Relaxed structures from a DFT study of Mo(CO)6 adsorbed on hydroxylated hexagonal La2O3(0001), with 10.0 OH per nm²

They can include metastable forms and reference structures, such as a clean host or a free molecule. Learned potentials proposed many of the starting structures, and made any amorphous part.

A slab (C6H12La36MoO66), relaxed in r2SCAN+rVV10 with the first 45 atoms held:
121
Lattice="11.7859 0 0 -5.893 10.2069 0 0 0 33" pbc="T T F"
O 1.963 1.134 5
O 5.891 1.134 5
O 9.82 1.134 5
O -0.001 4.536 5
O 3.927 4.536 5
O 7.856 4.536 5
O -1.966 7.938 5
O 1.963 7.938 5
O 5.891 7.938 5
La -0.001 2.267 5.603
La 3.928 2.267 5.603
La 7.856 2.267 5.603
La -1.965 5.67 5.603
La 1.963 5.67 5.603
La 5.892 5.67 5.603
La -3.93 9.072 5.603
La -0.001 9.072 5.603
La 3.928 9.072 5.603
O 3.926 0 7.106
O 7.855 0 7.106
O 11.784 0 7.106
O 1.962 3.402 7.106
O 5.891 3.402 7.106
O 9.82 3.402 7.106
O -0.002 6.805 7.106
O 3.926 6.805 7.106
O 7.855 6.805 7.106
La 1.96 1.131 8.585
La 5.888 1.131 8.585
La 9.817 1.131 8.585
La -0.005 4.533 8.585
La 3.924 4.533 8.585
La 7.853 4.533 8.585
La -1.969 7.936 8.585
La 1.96 7.936 8.585
La 5.888 7.936 8.585
O -0.004 2.265 9.241
O 3.924 2.265 9.241
O 7.853 2.265 9.241
O -1.968 5.668 9.241
O 1.96 5.668 9.241
O 5.889 5.668 9.241
O -3.933 9.07 9.241
O -0.004 9.07 9.241
O 3.924 9.07 9.241
O 5.884 1.031 11.021
O 9.886 1.181 11.047
O 5.877 7.95 10.966
O 1.901 1.15 11.059
O 3.968 4.574 11.077
O 7.779 4.581 11.08
O -1.929 7.891 11.117
O 1.926 7.888 11.14
O 0.023 4.573 11.267
La 3.92 2.223 11.677
La 7.85 2.228 11.675
La -2.054 5.638 11.74
La 5.883 5.787 11.723
La -0.008 9.058 11.679
La 3.967 9.11 11.745
La 0.002 2.255 11.762
La 2.073 5.635 11.81
La -3.972 9.065 11.756
O 5.871 2.787 13.205
O 9.169 3.254 13.333
O -4.071 7.12 13.283
O 5.963 9.871 13.27
O 3.715 0.138 13.41
O 8.09 0.307 13.421
O 2.621 3.183 13.385
O 3.985 7.377 13.358
H 5.839 3.688 13.63
O -1.641 5.884 14.083
O 0.091 8.672 14.061
O -0.03 2.391 14.233
O 5.776 5.207 14.151
O 1.8 5.738 14.233
La 5.885 0.8 14.672
La 1.957 1.285 14.706
La 8.026 4.771 14.735
La 9.747 1.373 14.754
La 5.873 7.82 14.752
La 2.117 7.884 14.984
La -1.974 7.991 14.992
La 3.744 4.472 15.052
La -0.029 4.588 15.171
O 4.087 2.084 15.75
O 4.163 9.398 15.817
O -4.119 9.384 15.868
O 6.773 3.051 16.038
O 9.736 3.506 16.194
O 3.966 6.6 16.24
O 7.928 6.663 16.246
O -0.078 6.764 16.303
O 1.741 3.418 16.384
O 7.792 1.186 16.483
O -0.937 9.638 16.543
H 4.192 2.084 16.707
H -4.092 8.996 16.747
H 4.075 9.274 16.769
C 7.245 2.274 16.949
H 9.466 3.414 17.114
H 7.994 6.489 17.191
H 3.987 6.606 17.202
H 0.017 7.013 17.227
H 0.518 9.086 17.166
H 1.972 3.31 17.31
O 1.495 8.917 17.297
H 1.839 9.834 17.314
H -1.449 10.017 17.262
O 4.475 4.175 18.019
C 5.394 3.678 18.528
C 8.053 4.461 19.034
O 8.573 5.491 19.018
O 9.707 0.963 19.099
Mo 7.035 2.709 19.14
C 8.758 1.599 19.216
C 5.864 1.051 19.401
O 5.146 0.173 19.585
C 6.847 3.051 21.138
O 6.737 3.242 22.264

A slab (C6H12La36MoO66), relaxed in r2SCAN+rVV10 with the first 45 atoms held:
121
Lattice="11.7859 0 0 -5.893 10.2069 0 0 0 33" pbc="T T F"
O 1.963 1.134 5
O 5.891 1.134 5
O 9.82 1.134 5
O -0.001 4.536 5
O 3.927 4.536 5
O 7.856 4.536 5
O -1.966 7.938 5
O 1.963 7.938 5
O 5.891 7.938 5
La -0.001 2.267 5.603
La 3.928 2.267 5.603
La 7.856 2.267 5.603
La -1.965 5.67 5.603
La 1.963 5.67 5.603
La 5.892 5.67 5.603
La -3.93 9.072 5.603
La -0.001 9.072 5.603
La 3.928 9.072 5.603
O 3.926 0 7.106
O 7.855 0 7.106
O 11.784 0 7.106
O 1.962 3.402 7.106
O 5.891 3.402 7.106
O 9.82 3.402 7.106
O -0.002 6.805 7.106
O 3.926 6.805 7.106
O 7.855 6.805 7.106
La 1.96 1.131 8.585
La 5.888 1.131 8.585
La 9.817 1.131 8.585
La -0.005 4.533 8.585
La 3.924 4.533 8.585
La 7.853 4.533 8.585
La -1.969 7.936 8.585
La 1.96 7.936 8.585
La 5.888 7.936 8.585
O -0.004 2.265 9.241
O 3.924 2.265 9.241
O 7.853 2.265 9.241
O -1.968 5.668 9.241
O 1.96 5.668 9.241
O 5.889 5.668 9.241
O -3.933 9.07 9.241
O -0.004 9.07 9.241
O 3.924 9.07 9.241
O 5.877 1.018 11.039
O 1.892 1.186 11.048
O 9.887 1.193 11.018
O 5.891 7.943 10.956
O 3.948 4.575 11.098
O 7.774 4.572 11.08
O -1.898 7.865 11.089
O 1.94 7.904 11.155
O 0.026 4.561 11.268
La 3.91 2.224 11.686
La 7.852 2.225 11.668
La -2.057 5.623 11.746
La 5.87 5.78 11.727
La -0.014 9.042 11.688
La -3.932 9.066 11.699
La 3.998 9.13 11.717
La -0.029 2.252 11.788
La 2.057 5.652 11.828
O 5.862 2.799 13.175
O -5.659 9.997 13.167
O 3.677 0.061 13.309
O 9.187 3.235 13.329
O -4.012 7.098 13.263
O 4.067 7.363 13.276
O 8.129 0.263 13.381
O 2.596 3.145 13.464
H 5.834 3.687 13.633
O -1.606 5.87 14.075
O 0.084 8.59 14.13
O 5.779 5.171 14.188
O 1.8 5.802 14.256
O -0.1 2.448 14.424
La 1.797 1.139 14.539
La 5.96 0.767 14.604
La 5.95 7.744 14.749
La 8.027 4.73 14.76
La 9.585 1.484 14.936
La -2.043 7.984 14.945
La 2.296 8.064 14.877
La 3.695 4.492 15.08
La -0.031 4.671 15.262
O 7.173 2.628 15.689
O 4.495 9.509 15.687
O -4.094 9.298 15.793
O 3.937 1.931 15.934
O 4.146 6.682 16.138
O 7.787 6.578 16.243
O 1.783 10.155 16.204
O -2.03 3.595 16.345
O -1.354 10.093 16.468
H 7.309 2.388 16.611
H 4.226 9.384 16.605
O -0.9 6.678 16.71
H -4.073 9.173 16.747
O 1.911 4.439 16.782
C 4.065 1.01 16.867
H 4.03 6.726 17.092
H 0.562 7.122 17.142
H 1.508 9.982 17.11
H 1.832 6.247 17.211
H 7.815 6.723 17.192
O 1.568 7.193 17.177
H 9.557 3.684 17.281
O 0.751 1.6 17.48
H -1.395 6.596 17.53
H 1.964 3.962 17.615
C 1.703 1.586 18.145
O 4.669 4.201 18.175
C 4.194 3.225 18.569
O -3.014 8.452 18.919
Mo 3.519 1.355 18.99
C -2.801 9.579 19.038
O 6.582 0.541 19.278
C 5.476 0.853 19.282
C 3.027 1.719 20.944
O 2.747 1.937 22.035

A slab (C6H12La36MoO66), relaxed in r2SCAN+rVV10 with the first 45 atoms held:
121
Lattice="11.7859 0 0 -5.893 10.2069 0 0 0 33" pbc="T T F"
O 1.963 1.134 5
O 5.891 1.134 5
O 9.82 1.134 5
O -0.001 4.536 5
O 3.927 4.536 5
O 7.856 4.536 5
O -1.966 7.938 5
O 1.963 7.938 5
O 5.891 7.938 5
La -0.001 2.267 5.603
La 3.928 2.267 5.603
La 7.856 2.267 5.603
La -1.965 5.67 5.603
La 1.963 5.67 5.603
La 5.892 5.67 5.603
La -3.93 9.072 5.603
La -0.001 9.072 5.603
La 3.928 9.072 5.603
O 3.926 0 7.106
O 7.855 0 7.106
O 11.784 0 7.106
O 1.962 3.402 7.106
O 5.891 3.402 7.106
O 9.82 3.402 7.106
O -0.002 6.805 7.106
O 3.926 6.805 7.106
O 7.855 6.805 7.106
La 1.96 1.131 8.585
La 5.888 1.131 8.585
La 9.817 1.131 8.585
La -0.005 4.533 8.585
La 3.924 4.533 8.585
La 7.853 4.533 8.585
La -1.969 7.936 8.585
La 1.96 7.936 8.585
La 5.888 7.936 8.585
O -0.004 2.265 9.241
O 3.924 2.265 9.241
O 7.853 2.265 9.241
O -1.968 5.668 9.241
O 1.96 5.668 9.241
O 5.889 5.668 9.241
O -3.933 9.07 9.241
O -0.004 9.07 9.241
O 3.924 9.07 9.241
O 5.88 1.02 11.035
O 1.906 1.153 11.028
O 9.877 1.183 11.048
O 5.887 7.951 10.971
O 3.979 4.572 11.093
O 7.772 4.567 11.065
O -1.925 7.882 11.139
O 1.942 7.893 11.142
O 0.002 4.591 11.228
La 3.903 2.21 11.693
La 7.841 2.22 11.664
La 0.014 2.269 11.743
La 5.894 5.787 11.725
La 0 9.044 11.68
La -2.075 5.623 11.763
La 2.052 5.628 11.761
La -3.963 9.087 11.766
La 3.984 9.119 11.755
O 5.866 2.774 13.22
O 2.561 3.201 13.348
O 9.162 3.276 13.292
O -4.095 7.135 13.275
O 5.998 9.932 13.284
O 3.656 0.168 13.445
O 8.157 0.195 13.446
O 4.054 7.362 13.368
H 5.862 3.675 13.65
O -0.051 2.526 14.14
O -1.698 5.853 14.135
O 0.059 8.685 14.067
O 5.827 5.163 14.213
O 1.771 5.829 14.159
La 5.848 0.798 14.689
La 9.767 1.459 14.726
La 1.831 1.303 14.775
La 8.048 4.649 14.838
La 5.938 7.757 14.75
La 3.687 4.523 14.928
La 2.145 7.965 14.927
La -1.994 7.978 15.006
La 0.004 4.663 15.185
O 7.491 2.32 15.722
O 4.171 2.209 15.778
O -3.99 9.294 15.81
O 4.185 9.412 16.046
O 3.975 6.588 16.195
O 7.892 6.57 16.241
O -1.914 3.62 16.295
O 0.06 6.881 16.296
O 1.814 3.488 16.37
O -0.257 0.792 16.48
H 4.049 2.204 16.733
H 7.612 2.286 16.677
H -4.195 9.207 16.747
O -1.081 9.647 16.656
O 1.348 9.658 16.738
C 4.919 10.042 16.935
H 0.331 9.605 16.983
H 3.978 6.814 17.129
H 9.727 3.409 17.221
H 7.795 6.65 17.195
H 0.091 7.161 17.215
H 1.784 3.261 17.304
H -1.678 10.093 17.259
H 1.884 9.927 17.489
O 8.73 1.928 18.73
C 9.447 1.051 18.97
O 6.829 7.224 18.975
O 2.444 7.581 18.979
C 6.099 8.115 19.047
C 3.289 8.364 19.041
O 1.489 1.392 19.14
C 0.556 0.725 19.193
Mo 4.82 9.689 19.161
C 4.732 9.616 21.188
O 4.677 9.597 22.334

A slab (C6H12La36MoO66), relaxed in r2SCAN+rVV10 with the first 45 atoms held:
121
Lattice="11.7859 0 0 -5.893 10.2069 0 0 0 33" pbc="T T F"
O 1.963 1.134 5
O 5.891 1.134 5
O 9.82 1.134 5
O -0.001 4.536 5
O 3.927 4.536 5
O 7.856 4.536 5
O -1.966 7.938 5
O 1.963 7.938 5
O 5.891 7.938 5
La -0.001 2.267 5.603
La 3.928 2.267 5.603
La 7.856 2.267 5.603
La -1.965 5.67 5.603
La 1.963 5.67 5.603
La 5.892 5.67 5.603
La -3.93 9.072 5.603
La -0.001 9.072 5.603
La 3.928 9.072 5.603
O 3.926 0 7.106
O 7.855 0 7.106
O 11.784 0 7.106
O 1.962 3.402 7.106
O 5.891 3.402 7.106
O 9.82 3.402 7.106
O -0.002 6.805 7.106
O 3.926 6.805 7.106
O 7.855 6.805 7.106
La 1.96 1.131 8.585
La 5.888 1.131 8.585
La 9.817 1.131 8.585
La -0.005 4.533 8.585
La 3.924 4.533 8.585
La 7.853 4.533 8.585
La -1.969 7.936 8.585
La 1.96 7.936 8.585
La 5.888 7.936 8.585
O -0.004 2.265 9.241
O 3.924 2.265 9.241
O 7.853 2.265 9.241
O -1.968 5.668 9.241
O 1.96 5.668 9.241
O 5.889 5.668 9.241
O -3.933 9.07 9.241
O -0.004 9.07 9.241
O 3.924 9.07 9.241
O 5.887 1.041 11.028
O 1.904 1.164 11.041
O 5.889 7.94 10.95
O 9.877 1.18 11.057
O 3.989 4.569 11.079
O 7.777 4.566 11.073
O -1.928 7.885 11.12
O 1.932 7.905 11.15
O -0.007 4.564 11.284
La 3.914 2.23 11.676
La 7.854 2.23 11.69
La 5.888 5.79 11.742
La -3.975 9.081 11.748
La -0.013 9.058 11.658
La 4 9.106 11.741
La 0.006 2.238 11.791
La -2.082 5.634 11.762
La 2.063 5.628 11.757
O 5.88 2.784 13.227
O 5.983 9.87 13.201
O 2.536 3.224 13.332
O -4.076 7.152 13.279
O 4.059 7.271 13.281
O 3.693 0.214 13.421
O 9.135 3.272 13.371
O 8.086 0.255 13.5
H 5.86 3.674 13.678
O -0.001 8.684 14.024
O 1.75 5.828 14.124
O -1.723 5.864 14.124
O 5.836 5.17 14.249
O -0.054 2.371 14.281
La 5.84 0.787 14.663
La 1.973 1.35 14.739
La 5.895 7.824 14.742
La 2.109 7.982 14.845
La 9.705 1.434 14.865
La 3.692 4.596 14.947
La 8.04 4.696 14.877
La -2.029 7.989 14.973
La -0.006 4.641 15.113
O 4.17 2.243 15.697
O 4.197 9.406 15.716
O -4.159 9.419 15.847
O 7.337 2.401 16.001
O 3.855 6.704 16.173
O -0.027 6.847 16.239
O -1.914 3.701 16.283
O 7.867 6.692 16.258
O 1.776 3.495 16.35
O -1.129 9.698 16.561
H 4.229 2.218 16.657
H -4.117 9.075 16.744
H 4.067 9.3 16.664
O 1.344 9.377 16.809
H 0.34 9.469 16.961
H 3.903 6.62 17.129
C 7.764 2.141 17.229
H 9.751 3.454 17.204
H 7.963 6.593 17.21
H 0.036 7.124 17.158
H 1.84 10.095 17.248
O 8.741 1.323 17.294
H 2.023 3.447 17.278
H -1.637 10.072 17.284
O 4.49 4.453 17.704
C 5.426 3.962 18.2
C 8.114 4.627 19.008
O -3.03 5.584 18.979
Mo 6.89 3.002 19.124
O 4.726 0.678 19.335
C 5.558 1.471 19.254
C 8.349 1.86 20.083
O 9.127 1.218 20.613
C 6.23 3.702 20.906
O 5.846 4.111 21.908

A slab (C6H12La36MoO66), relaxed in r2SCAN+rVV10 with the first 45 atoms held:
121
Lattice="11.7859 0 0 -5.893 10.2069 0 0 0 33" pbc="T T F"
O 1.963 1.134 5
O 5.891 1.134 5
O 9.82 1.134 5
O -0.001 4.536 5
O 3.927 4.536 5
O 7.856 4.536 5
O -1.966 7.938 5
O 1.963 7.938 5
O 5.891 7.938 5
La -0.001 2.267 5.603
La 3.928 2.267 5.603
La 7.856 2.267 5.603
La -1.965 5.67 5.603
La 1.963 5.67 5.603
La 5.892 5.67 5.603
La -3.93 9.072 5.603
La -0.001 9.072 5.603
La 3.928 9.072 5.603
O 3.926 0 7.106
O 7.855 0 7.106
O 11.784 0 7.106
O 1.962 3.402 7.106
O 5.891 3.402 7.106
O 9.82 3.402 7.106
O -0.002 6.805 7.106
O 3.926 6.805 7.106
O 7.855 6.805 7.106
La 1.96 1.131 8.585
La 5.888 1.131 8.585
La 9.817 1.131 8.585
La -0.005 4.533 8.585
La 3.924 4.533 8.585
La 7.853 4.533 8.585
La -1.969 7.936 8.585
La 1.96 7.936 8.585
La 5.888 7.936 8.585
O -0.004 2.265 9.241
O 3.924 2.265 9.241
O 7.853 2.265 9.241
O -1.968 5.668 9.241
O 1.96 5.668 9.241
O 5.889 5.668 9.241
O -3.933 9.07 9.241
O -0.004 9.07 9.241
O 3.924 9.07 9.241
O 5.88 1.049 11.011
O 1.889 1.153 11.037
O 9.892 1.184 11.045
O 5.886 7.939 10.964
O 3.971 4.567 11.114
O 7.78 4.575 11.082
O -1.913 7.88 11.121
O 1.943 7.909 11.129
O 0 4.557 11.249
La 3.9 2.207 11.681
La 7.852 2.223 11.685
La -2.06 5.63 11.746
La 2.039 5.646 11.743
La 5.886 5.785 11.734
La 0.001 9.075 11.659
La 3.989 9.119 11.745
La 0.004 2.248 11.806
La -3.96 9.072 11.751
O 5.835 2.776 13.207
O 2.465 3.154 13.328
O 9.19 3.269 13.335
O -4.04 7.129 13.311
O 4.044 7.299 13.315
O 6.041 9.873 13.251
O 3.634 0.132 13.419
O 8.146 0.261 13.396
H 5.885 3.647 13.676
O 0.059 8.68 13.996
O 1.739 5.797 14.125
O -1.645 5.864 14.116
O 5.851 5.195 14.225
O -0.103 2.359 14.359
La 1.913 1.269 14.72
La 5.889 7.823 14.747
La 5.902 0.781 14.767
La 3.689 4.561 14.845
La 8.071 4.752 14.793
La 9.618 1.433 14.864
La -1.98 8.017 14.921
La 2.113 7.981 14.884
La 0.007 4.63 15.168
O 4.14 2.227 15.722
O 7.397 2.528 15.686
O 4.34 9.451 15.806
O -4.061 9.347 15.866
O 3.923 6.591 16.196
O -3.835 6.65 16.347
O 0.087 6.884 16.276
O -1.905 3.63 16.408
O 1.893 3.645 16.41
O 1.728 9.918 16.419
H 7.474 2.349 16.628
H 3.724 9.424 16.551
O -1.087 9.652 16.571
H 4.013 2.261 16.675
H -4.053 8.825 16.675
H 0.977 9.771 17.014
H -1.819 10.089 17.015
H 3.858 6.713 17.146
H -0.009 7.358 17.108
H 9.576 3.72 17.314
H 8 6.508 17.296
O 0.313 1.251 17.415
H 1.942 3.57 17.366
C -0.382 1.022 18.29
O 7.755 2.29 18.803
O 3.212 8.106 18.888
C 8.656 1.697 19.184
C 3.621 9.113 19.236
Mo 10.256 0.682 19.965
C -0.801 2.441 20.73
C 5.94 9.861 20.789
O -0.395 3.42 21.154
O -4.973 9.285 21.246
C 9.187 0.397 21.694
O 8.6 0.25 22.661
